Relaxed point defects in HfZr3C4 (Pm-3m)

Each is one defect in a periodic cell, named by the atoms that it adds and removes. Nearby atoms may have rearranged, and its site needn't be the most stable one. Unless it was free, the lattice is the bulk crystal's, which may come from another functional.

As in place of one Hf atom (AsC32Hf7Zr24), relaxed in r2SCAN:
64
Lattice="9.3877 0 0 0 9.3877 0 0 0 9.3877" pbc="T T T"
C 2.329 0.026 0.025
C 6.909 0.008 0.007
C 0.028 2.328 0.025
Zr 7.023 2.321 0.001
Zr 2.372 2.371 0.005
C 0.01 6.907 0.007
Zr 2.323 7.021 0.001
As 0.236 0.234 0.234
C 0.028 0.026 2.327
Zr 7.023 0.002 2.32
C 7.045 2.343 2.342
C 4.698 4.696 2.347
Zr 7.041 4.692 2.344
Zr 0.003 7.021 2.32
C 2.345 7.043 2.342
Zr 4.693 7.039 2.344
C 7.052 7.05 2.332
Zr 2.372 0.006 2.37
Zr 0.007 2.371 2.37
C 2.359 2.357 2.356
Zr 4.697 2.354 2.353
C 0 4.689 2.355
Zr 2.356 4.695 2.353
C 4.69 9.386 2.355
C 4.698 2.348 4.696
Zr 7.041 2.345 4.691
C 0 2.356 4.688
Zr 2.356 2.354 4.694
Hf 0 4.699 4.698
C 2.349 4.697 4.696
Hf 4.702 4.7 4.7
C 7.042 4.695 4.694
C 0 7.037 4.679
Zr 2.346 7.039 4.691
C 4.697 7.04 4.694
Zr 7.047 7.045 4.688
Hf 0 9.386 4.676
C 2.357 9.386 4.688
Hf 4.701 9.386 4.698
C 7.039 9.386 4.679
C 0.01 0.008 6.906
Zr 2.323 0.002 7.02
Zr 0.003 2.321 7.02
C 2.345 2.343 7.042
Zr 4.693 2.345 7.039
C 7.052 2.333 7.05
C 0 4.68 7.037
Zr 2.346 4.692 7.039
C 4.697 4.695 7.039
Zr 7.047 4.689 7.044
Zr 4.691 7.045 7.044
C 2.335 7.05 7.05
C 4.682 9.386 7.037
Zr 0 7.056 7.055
C 7.056 7.054 7.053
Zr 7.057 9.386 7.055
C 4.69 2.356 9.385
Hf 0 4.676 9.385
C 2.357 4.689 9.385
Hf 4.701 4.699 9.385
C 7.039 4.68 9.385
C 4.682 7.037 9.385
Zr 7.057 7.056 9.386
Hf 4.678 9.386 9.385

As in place of one Zr atom (AsC32Hf8Zr23), relaxed in r2SCAN:
64
Lattice="9.3877 0 0 0 9.3877 0 0 0 9.3877" pbc="T T T"
Hf 0 0.017 0.016
C 2.334 0.01 0.009
Hf 4.691 0.006 0.005
C 7.057 0.013 0.012
Zr 7.061 2.345 0.016
C 2.344 4.69 0.001
C 7.053 4.681 0.008
C 4.697 7.043 0
Zr 7.047 7.036 0.004
Zr 7.061 0.017 2.345
Zr 4.679 2.344 2.344
C 4.691 4.7 2.344
Zr 7.025 4.667 2.347
Zr 0 7.024 2.344
C 2.353 7.036 2.344
Zr 4.701 7.047 2.344
C 7.042 7.028 2.344
Zr 2.321 9.37 2.348
C 4.683 9.387 2.344
C 2.303 2.373 2.373
C 6.928 2.356 2.355
C 0.027 4.649 2.372
Zr 2.371 4.716 2.351
C 0.01 9.281 2.355
As 0.239 2.58 2.58
C 0.027 2.373 4.649
C 2.344 0.002 4.689
Hf 4.693 -0.001 4.689
C 7.053 0.009 4.68
C 4.691 2.344 4.699
Zr 7.025 2.348 4.666
Zr 2.371 2.352 4.715
Hf 0.006 4.718 4.717
C 2.359 4.703 4.702
Hf 4.697 4.699 4.699
C 7.045 4.69 4.689
C 0 7.035 4.699
Zr 2.355 7.042 4.699
C 4.698 7.044 4.694
Zr 7.041 7.039 4.69
Hf 0.003 9.367 4.667
Zr 2.346 -0.001 7.038
C 4.697 0.001 7.042
Zr 7.047 0.005 7.035
Zr 0 2.344 7.023
C 2.353 2.344 7.035
Zr 4.701 2.345 7.046
C 7.042 2.345 7.027
C 0 4.699 7.034
Zr 2.355 4.7 7.041
C 4.698 4.695 7.043
Zr 7.041 4.691 7.038
Zr 0 7.047 7.046
C 2.35 7.043 7.042
Zr 4.701 7.047 7.046
C 7.043 7.042 7.041
C 0 9.386 7.026
C 0.01 2.356 9.28
Zr 2.321 2.348 9.37
C 4.683 2.345 9.386
Hf 0.003 4.667 9.366
Hf 4.693 4.69 9.386
C 0 7.027 9.386
Zr 2.346 7.039 9.386

As in place of one C atom (AsC31Hf8Zr24), relaxed in r2SCAN:
64
Lattice="9.3877 0 0 0 9.3877 0 0 0 9.3877" pbc="T T T"
As 2.347 0 0
Hf 4.846 0 0
C 7.041 0 0
Hf 9.236 0 0
C 4.712 2.365 0
Zr 7.041 2.374 0
C 9.37 2.365 0
Zr 2.347 2.493 0
C 2.347 4.694 0
Hf 4.723 4.694 0
C 7.041 4.694 0
Hf 9.358 4.694 0
Zr 2.347 6.894 0
C 4.712 7.023 0
Zr 7.041 7.013 0
C 9.37 7.023 0
C 4.712 0 2.365
Zr 7.041 0 2.374
C 9.37 0 2.365
C 2.347 2.364 2.364
Zr 4.701 2.354 2.354
C 7.041 2.353 2.353
Zr 9.38 2.354 2.354
Zr 2.347 4.694 2.374
C 4.7 4.694 2.353
Zr 7.041 4.694 2.357
C 9.382 4.694 2.353
C 2.347 7.024 2.364
Zr 4.701 7.033 2.354
C 7.041 7.035 2.353
Zr 9.38 7.033 2.354
Zr 2.347 0 2.493
C 2.347 0 4.694
Hf 4.723 0 4.694
C 7.041 0 4.694
Hf 9.358 0 4.694
Zr 2.347 2.374 4.694
C 4.7 2.353 4.694
Zr 7.041 2.357 4.694
C 9.382 2.353 4.694
C 2.347 4.694 4.694
Hf 4.703 4.694 4.694
C 7.041 4.694 4.694
Hf 9.378 4.694 4.694
Zr 2.347 7.013 4.694
C 4.7 7.035 4.694
Zr 7.041 7.031 4.694
C 9.382 7.035 4.694
Zr 2.347 0 6.894
C 4.712 0 7.023
Zr 7.041 0 7.013
C 9.37 0 7.023
C 2.347 2.364 7.024
Zr 4.701 2.354 7.033
C 7.041 2.353 7.035
Zr 9.38 2.354 7.033
Zr 2.347 4.694 7.013
C 4.7 4.694 7.035
Zr 7.041 4.694 7.031
C 9.382 4.694 7.035
C 2.347 7.024 7.024
Zr 4.701 7.033 7.033
C 7.041 7.035 7.035
Zr 9.38 7.033 7.033
